Relaxed structures from a DFT study of the reaction AsH3(g) → AsH2* + H* (dissociative adsorption) at the two atoms of one dimer (bare Si and bare Si) on clean Si(001)-2×1, with one Ge atom just under the site

They can include metastable forms and reference structures, such as a clean host or a free molecule. Learned potentials proposed many of the starting structures, and made any amorphous part.

A slab (AsGeH35Si111), relaxed in r2SCAN+rVV10 with the first 64 atoms held:
148
Lattice="15.3748 0 0 0 15.3748 0 0 0 25" pbc="T T F"
H 1.922 0.789 6
H 5.766 0.789 6
H 9.609 0.789 6
H 13.453 0.789 6
H 1.922 3.055 6
H 5.766 3.055 6
H 9.609 3.055 6
H 13.453 3.055 6
H 1.922 4.633 6
H 5.766 4.633 6
H 9.609 4.633 6
H 13.453 4.633 6
H 1.922 6.899 6
H 5.766 6.899 6
H 9.609 6.899 6
H 13.453 6.899 6
H 1.922 8.476 6
H 5.766 8.476 6
H 9.609 8.476 6
H 13.453 8.476 6
H 1.922 10.742 6
H 5.766 10.742 6
H 9.609 10.742 6
H 13.453 10.742 6
H 1.922 12.32 6
H 5.766 12.32 6
H 9.609 12.32 6
H 13.453 12.32 6
H 1.922 14.586 6
H 5.766 14.586 6
H 9.609 14.586 6
H 13.453 14.586 6
Si 1.922 1.922 6.968
Si 5.766 1.922 6.968
Si 9.609 1.922 6.968
Si 13.453 1.922 6.968
Si 1.922 5.766 6.968
Si 5.766 5.766 6.968
Si 9.609 5.766 6.968
Si 13.453 5.766 6.968
Si 1.922 9.609 6.968
Si 5.766 9.609 6.968
Si 9.609 9.609 6.968
Si 13.453 9.609 6.968
Si 1.922 13.453 6.968
Si 5.766 13.453 6.968
Si 9.609 13.453 6.968
Si 13.453 13.453 6.968
Si 0 1.922 8.327
Si 3.844 1.922 8.327
Si 7.687 1.922 8.327
Si 11.531 1.922 8.327
Si 0 5.766 8.327
Si 3.844 5.766 8.327
Si 7.687 5.766 8.327
Si 11.531 5.766 8.327
Si 0 9.609 8.327
Si 3.844 9.609 8.327
Si 7.687 9.609 8.327
Si 11.531 9.609 8.327
Si 0 13.453 8.327
Si 3.844 13.453 8.327
Si 7.687 13.453 8.327
Si 11.531 13.453 8.327
Si 3.864 0 9.687
Si 7.628 0 9.685
Si 11.548 0 9.684
Si 15.312 0 9.68
Si 3.907 3.843 9.683
Si 7.668 3.842 9.686
Si 11.587 3.844 9.684
Si 15.356 3.844 9.685
Si 3.862 7.689 9.684
Si 7.623 7.687 9.682
Si 11.545 7.688 9.683
Si 15.31 7.688 9.678
Si 3.912 11.53 9.685
Si 7.67 11.533 9.685
Si 11.59 11.531 9.683
Si 15.36 11.531 9.684
Si 1.892 0 10.938
Si 9.584 -0.001 10.946
Si 1.951 3.844 10.941
Si 9.632 3.842 10.947
Si 1.89 7.689 10.934
Si 9.577 7.685 10.94
Si 1.956 11.53 10.942
Si 9.634 11.53 10.945
Si 5.742 0 11.147
Si 13.426 0 11.137
Si 5.791 3.841 11.144
Si 13.478 3.844 11.138
Si 5.737 7.69 11.143
Si 13.426 7.688 11.134
Si 5.798 11.527 11.15
Si 13.482 11.533 11.135
Si 1.923 1.921 12.267
Si 9.615 1.919 12.274
Si 1.913 5.77 12.263
Si 9.619 5.762 12.257
Si 1.926 9.606 12.267
Si 9.61 9.609 12.26
Si 1.925 13.453 12.268
Si 9.614 13.452 12.272
Si 13.454 1.921 12.544
Si 5.746 5.766 12.542
Si 13.445 5.768 12.543
Si 13.452 9.611 12.537
Si 13.455 13.453 12.544
Si 5.775 1.921 12.56
Si 5.786 9.605 12.563
Si 5.775 13.453 12.556
Si 0.103 1.812 13.798
Si 7.807 1.809 13.815
Si 3.738 2.027 13.803
Si 11.436 2.032 13.806
Si 3.725 5.662 13.8
Si 11.405 5.679 13.763
Si 0.095 5.872 13.793
Si 0.102 9.505 13.792
Si 7.819 9.494 13.822
Si 3.744 9.714 13.806
Si 11.412 9.703 13.755
Si 3.741 13.349 13.805
Si 11.434 13.346 13.804
Si 0.105 13.561 13.799
Si 7.805 13.558 13.813
Ge 7.782 5.895 13.853
Si 2.846 0 14.538
Si 10.558 0.001 14.544
Si 0.984 3.843 14.528
Si 8.704 3.83 14.55
Si 2.853 7.691 14.55
Si 0.991 11.532 14.529
Si 8.697 11.527 14.521
Si 10.682 7.698 14.761
Si 10.933 3.862 15.243
Si 10.92 11.514 15.235
Si 0.62 0 15.263
Si 3.204 3.845 15.255
Si 0.613 7.688 15.256
Si 3.213 11.532 15.261
Si 8.336 15.369 15.265
Si 8.336 7.732 15.373
H 13.438 7.689 16.635
As 11.937 7.696 16.828
H 11.746 6.54 17.762
H 11.755 8.858 17.755

A slab (AsGeH35Si111), relaxed in r2SCAN+rVV10 with the first 64 atoms held:
148
Lattice="15.3748 0 0 0 15.3748 0 0 0 25" pbc="T T F"
H 1.922 0.789 6
H 5.766 0.789 6
H 9.609 0.789 6
H 13.453 0.789 6
H 1.922 3.055 6
H 5.766 3.055 6
H 9.609 3.055 6
H 13.453 3.055 6
H 1.922 4.633 6
H 5.766 4.633 6
H 9.609 4.633 6
H 13.453 4.633 6
H 1.922 6.899 6
H 5.766 6.899 6
H 9.609 6.899 6
H 13.453 6.899 6
H 1.922 8.476 6
H 5.766 8.476 6
H 9.609 8.476 6
H 13.453 8.476 6
H 1.922 10.742 6
H 5.766 10.742 6
H 9.609 10.742 6
H 13.453 10.742 6
H 1.922 12.32 6
H 5.766 12.32 6
H 9.609 12.32 6
H 13.453 12.32 6
H 1.922 14.586 6
H 5.766 14.586 6
H 9.609 14.586 6
H 13.453 14.586 6
Si 1.922 1.922 6.968
Si 5.766 1.922 6.968
Si 9.609 1.922 6.968
Si 13.453 1.922 6.968
Si 1.922 5.766 6.968
Si 5.766 5.766 6.968
Si 9.609 5.766 6.968
Si 13.453 5.766 6.968
Si 1.922 9.609 6.968
Si 5.766 9.609 6.968
Si 9.609 9.609 6.968
Si 13.453 9.609 6.968
Si 1.922 13.453 6.968
Si 5.766 13.453 6.968
Si 9.609 13.453 6.968
Si 13.453 13.453 6.968
Si 0 1.922 8.327
Si 3.844 1.922 8.327
Si 7.687 1.922 8.327
Si 11.531 1.922 8.327
Si 0 5.766 8.327
Si 3.844 5.766 8.327
Si 7.687 5.766 8.327
Si 11.531 5.766 8.327
Si 0 9.609 8.327
Si 3.844 9.609 8.327
Si 7.687 9.609 8.327
Si 11.531 9.609 8.327
Si 0 13.453 8.327
Si 3.844 13.453 8.327
Si 7.687 13.453 8.327
Si 11.531 13.453 8.327
Si 3.862 0 9.686
Si 7.63 0 9.684
Si 11.551 0.002 9.684
Si 15.31 -0.001 9.684
Si 3.904 3.842 9.68
Si 7.67 3.844 9.685
Si 11.59 3.843 9.684
Si 15.353 3.844 9.685
Si 3.858 7.689 9.684
Si 7.63 7.687 9.686
Si 11.549 7.686 9.684
Si 15.308 7.688 9.684
Si 3.91 11.531 9.679
Si 7.675 11.531 9.684
Si 11.597 11.531 9.679
Si 15.357 11.531 9.684
Si 1.891 -0.001 10.942
Si 9.587 -0.001 10.944
Si 1.949 3.843 10.937
Si 9.636 3.843 10.947
Si 1.888 7.69 10.942
Si 9.587 7.686 10.948
Si 1.955 11.532 10.935
Si 9.645 11.528 10.937
Si 5.74 0.001 11.141
Si 5.789 3.839 11.137
Si 13.476 3.845 11.145
Si 5.736 7.69 11.137
Si 13.422 7.691 11.146
Si 5.795 11.529 11.137
Si 13.481 11.534 11.141
Si 13.424 15.372 11.144
Si 1.92 1.923 12.267
Si 9.609 1.921 12.273
Si 1.908 5.765 12.265
Si 9.618 5.763 12.271
Si 1.923 9.614 12.267
Si 9.618 9.607 12.262
Si 1.922 13.449 12.267
Si 9.616 13.453 12.258
Si 5.727 5.762 12.532
Si 5.775 9.609 12.548
Si 5.772 13.451 12.543
Si 5.767 1.923 12.553
Si 13.446 1.921 12.551
Si 13.441 5.768 12.554
Si 13.442 9.616 12.552
Si 13.44 13.451 12.555
Si 0.102 1.816 13.8
Si 7.794 1.802 13.809
Si 3.737 2.033 13.802
Si 11.422 2.027 13.811
Si 3.72 5.655 13.799
Si 11.417 5.667 13.813
Si 0.096 5.871 13.802
Ge 7.758 5.866 13.843
Si 0.102 9.509 13.8
Si 7.824 9.527 13.765
Si 3.745 9.716 13.797
Si 11.419 9.745 13.817
Si 3.745 13.347 13.796
Si 11.412 13.331 13.814
Si 7.819 13.542 13.758
Si 0.102 13.556 13.801
Si 2.855 0.001 14.529
Si 0.986 3.844 14.537
Si 2.848 7.69 14.529
Si 10.545 7.714 14.53
Si 10.536 15.365 14.526
Si 8.692 3.813 14.569
Si 0.987 11.532 14.551
Si 8.56 11.537 14.754
Si 8.311 15.347 15.237
Si 0.633 -0.001 15.253
Si 3.21 3.844 15.265
Si 10.919 3.842 15.273
Si 0.627 7.691 15.252
Si 8.33 7.748 15.275
Si 3.227 11.532 15.26
Si 10.914 11.538 15.33
H 5.851 11.528 16.711
As 7.354 11.53 16.853
H 7.574 10.362 17.764
H 7.569 12.681 17.787
